Relaxed surfaces of TcPLi (P4/nmm)

Miller indices refer to the conventional cell with roughly a = 3.9 Å, c = 6.0 Å. A slab's termination, or an adsorbate's site, needn't be the most stable one. Unless it was free, the lattice is the bulk crystal's, which may come from another functional.

A (001) slab (6 Li, 6 P and 6 Tc atoms), relaxed in r2SCAN:
18
Lattice="3.8514 0 0 0 3.8514 0 0 0 31.3614" pbc="T T F"
Li 2.889 2.889 7.286
P 0.963 0.963 7.98
Tc 2.889 0.963 9.44
Tc 0.963 2.889 9.44
P 2.889 2.889 10.875
Li 0.963 0.963 11.663
Li 2.889 2.889 13.456
P 0.963 0.963 14.246
Tc 2.889 0.963 15.681
Tc 0.963 2.889 15.681
P 2.889 2.889 17.115
Li 0.963 0.963 17.905
Li 2.889 2.889 19.699
P 0.963 0.963 20.486
Tc 2.889 0.963 21.922
Tc 0.963 2.889 21.922
P 2.889 2.889 23.381
Li 0.963 0.963 24.075

A (111) slab (10 Li, 10 P and 10 Tc atoms), relaxed in r2SCAN:
30
Lattice="5.4467 0 0 2.7234 6.8049 0 0 0 25.7728" pbc="T T F"
P 5.447 0.62 7.388
Li 2.723 1.457 7.458
Tc 4.203 5.758 8.029
Tc 6.691 5.758 8.029
Li 5.447 3.075 8.131
P 2.723 3.881 8.493
P 5.447 6.52 9.884
Li 5.447 0.37 10.073
Tc 4.099 4.587 10.377
Tc 6.794 4.587 10.377
Li 2.723 2.068 10.76
P 5.447 2.735 11.078
P 2.723 5.366 12.2
Li 5.447 6.135 12.53
Tc 4.099 3.535 12.886
Tc 6.795 3.535 12.886
Li 5.447 0.935 13.243
P 2.723 1.704 13.573
P 5.447 4.336 14.695
Li 2.723 5.003 15.013
Tc 1.347 2.484 15.396
Tc 4.099 2.484 15.396
Li 5.447 6.7 15.699
P 5.447 0.551 15.889
P 2.723 3.19 17.279
Li 5.447 3.995 17.642
Tc 1.244 1.312 17.744
Tc 4.203 1.312 17.744
Li 2.723 5.613 18.315
P 5.447 6.45 18.385

A (101) slab (10 Li, 10 P and 10 Tc atoms), relaxed in r2SCAN:
30
Lattice="3.8514 0 0 0 7.3296 0 0 0 30.125" pbc="T T F"
Li 2.889 0.218 7.592
Tc 2.889 4.771 7.739
P 0.963 5.978 8.333
P 2.889 2.572 8.579
Tc 0.963 3.794 9.329
Li 0.963 0.881 9.825
Li 2.889 5.713 10.406
Tc 2.889 2.796 10.961
P 0.963 4.003 11.738
P 2.889 0.564 11.849
Tc 0.963 1.775 12.611
Li 0.963 6.194 13.068
Li 2.889 3.663 13.775
Tc 2.889 0.749 14.249
P 0.963 1.974 14.998
P 2.889 5.849 15.127
Tc 0.963 7.073 15.876
Li 0.963 4.159 16.35
Li 2.889 1.629 17.057
Tc 2.889 6.047 17.514
P 0.963 7.258 18.276
P 2.889 3.82 18.386
Tc 0.963 5.026 19.164
Li 0.963 2.109 19.719
Li 2.889 6.942 20.299
Tc 2.889 4.028 20.796
P 0.963 5.25 21.546
P 2.889 1.845 21.792
Tc 0.963 3.051 22.386
Li 0.963 0.275 22.533

A (223) slab (20 Li, 20 P and 20 Tc atoms), relaxed in r2SCAN:
60
Lattice="5.4467 0 0 2.7234 14.9101 0 0 0 25.4005" pbc="T T F"
P 5.447 0.323 7.38
Li 5.447 10.889 7.439
Li 2.723 1.118 7.591
Tc 4.198 13.479 7.721
Tc 6.695 13.479 7.721
P 2.723 11.557 7.834
Li 5.447 2.58 8.537
P 2.723 6.956 8.487
Tc 1.249 5.202 8.858
Tc 4.198 5.202 8.858
Li 5.447 7.679 8.894
P 2.723 3.285 9.035
Li 2.723 9.342 9.491
P 5.447 13.904 9.685
Tc 4.092 11.915 9.816
Tc 6.801 11.915 9.816
Li 2.723 14.526 9.985
P 5.447 9.958 10.141
P 5.447 5.668 10.804
Li 2.723 1.144 10.976
Tc 1.354 3.689 11.007
Tc 4.093 3.689 11.007
Li 2.723 6.313 11.098
P 5.447 1.757 11.415
P 2.723 12.345 11.751
Li 5.447 7.828 12.089
Tc 4.093 10.411 12.073
Tc 6.8 10.411 12.073
Li 5.447 13.045 12.209
P 2.723 8.492 12.464
P 2.723 4.173 12.936
Li 2.723 14.53 13.192
Tc 1.353 2.254 13.327
Tc 4.093 2.254 13.327
Li 5.447 4.837 13.311
P 2.723 0.321 13.649
P 5.447 10.909 13.985
Li 2.723 6.353 14.302
Tc 4.093 8.977 14.393
Tc 6.801 8.977 14.393
Li 2.723 11.521 14.425
P 5.447 6.998 14.597
P 5.447 2.707 15.26
Li 5.447 13.05 15.415
Tc 1.354 0.75 15.584
Tc 4.092 0.75 15.584
P 2.723 13.672 15.715
Li 2.723 3.323 15.91
P 2.723 9.38 16.365
Li 5.447 4.986 16.506
Tc 4.198 7.463 16.543
Tc 6.696 7.463 16.543
P 2.723 5.709 16.914
Li 5.447 10.085 16.864
P 2.723 1.108 17.566
Tc 3.972 14.096 17.679
Tc 6.922 14.096 17.679
Li 2.723 11.547 17.81
Li 5.447 1.776 17.962
P 5.447 12.342 18.021

A (313) slab (20 Li, 20 P and 20 Tc atoms), relaxed in r2SCAN:
60
Lattice="7.3296 0 0 -2.0238 12.01 0 0 0 25.8519" pbc="T T F"
Li 5.478 10.291 7.623
Tc 2.682 10.241 7.779
P 5.85 0.18 8.04
Li 5.452 6.564 8.62
P 0.513 10.576 8.573
Tc 2.657 6.61 8.808
Tc 3.755 0.62 8.928
P 3.918 8.604 8.915
Li 0.823 0.766 9.164
Li 5.683 2.653 9.277
P 0.443 6.852 9.572
Tc 2.894 2.748 9.755
P 3.979 4.867 9.813
Tc 1.703 8.876 9.826
Li -1.19 9.072 10.314
Li 3.65 10.959 10.414
P 0.611 3.146 10.507
Tc 1.798 5.236 10.754
Tc 0.745 11.229 10.893
P 4.06 1.254 11.176
Li 6.181 5.276 11.224
Li 3.663 7.379 11.366
P -1.474 11.468 11.74
Tc 1.792 1.533 11.837
Tc 0.732 7.513 11.853
P 1.935 9.558 12.154
Li 6.253 1.65 12.295
Li 3.702 3.78 12.374
Tc 0.778 3.851 12.829
P 5.836 7.788 12.764
Tc -0.285 9.818 13.023
P 1.987 5.881 13.088
Li 4.121 9.889 13.478
Li 3.593 0.01 13.557
P 5.888 4.112 13.697
Tc 0.725 0.126 14.015
Tc -0.239 6.157 13.999
P 1.967 2.201 14.112
Li 4.16 6.29 14.485
Li 1.642 8.393 14.628
P 5.786 0.406 14.676
Tc -0.252 2.44 14.959
Tc -1.305 8.433 15.098
P -0.118 10.523 15.345
Li 4.172 2.71 15.438
Li 1.683 4.597 15.538
Tc 6.119 4.793 16.026
P 3.843 8.802 16.038
Tc 4.929 10.921 16.097
P 0.05 6.817 16.279
Li 2.139 11.016 16.575
Li 1.694 0.894 16.688
Tc 6.092 1.039 16.923
P 3.905 5.066 16.936
Tc 5.165 7.059 17.044
Li 2.37 7.105 17.232
P -0.02 3.093 17.279
P 3.997 1.479 17.812
Tc 5.14 3.428 18.073
Li 2.344 3.379 18.229

A (203) slab (16 Li, 16 P and 16 Tc atoms), relaxed in r2SCAN:
48
Lattice="3.8514 0 0 0 17.0018 0 0 0 25.7415" pbc="T T F"
Tc 2.889 16.474 7.224
Li 2.889 2.181 7.702
P 2.889 14.206 7.668
P 0.963 0.501 8.103
Li 0.963 12.404 8.417
Tc 2.889 6.497 8.628
Tc 0.963 15.2 8.679
P 2.889 4.238 9.166
Li 2.889 9.177 9.155
P 0.963 7.54 9.469
Li 0.963 2.326 10.037
Tc 2.889 13.816 10.031
Tc 0.963 5.254 10.124
Li 2.889 16.799 10.092
P 2.889 11.427 10.372
P 0.963 14.821 11.055
Li 0.963 9.402 11.371
Tc 0.963 12.452 11.381
Tc 2.889 3.939 11.544
Li 2.889 6.884 11.477
P 2.889 1.591 11.984
P 0.963 4.98 12.522
Tc 2.889 11.092 12.764
Li 0.963 16.669 12.809
Li 2.889 14.058 12.933
Tc 0.963 2.632 12.978
P 2.889 8.745 13.219
P 0.963 12.134 13.757
Tc 0.963 9.785 14.198
Li 0.963 6.841 14.265
Tc 2.889 1.272 14.361
Li 2.889 4.323 14.37
P 2.889 15.905 14.687
P 0.963 2.298 15.369
Tc 2.889 8.47 15.617
Li 0.963 13.928 15.649
Li 2.889 11.399 15.704
Tc 0.963 16.91 15.71
P 2.889 6.185 16.273
Li 0.963 4.547 16.587
P 0.963 9.487 16.575
Tc 0.963 7.227 17.113
Tc 2.889 15.526 17.063
Li 2.889 1.32 17.325
P 2.889 13.224 17.639
Li 0.963 11.543 18.04
P 0.963 16.52 18.074
Tc 0.963 14.252 18.517
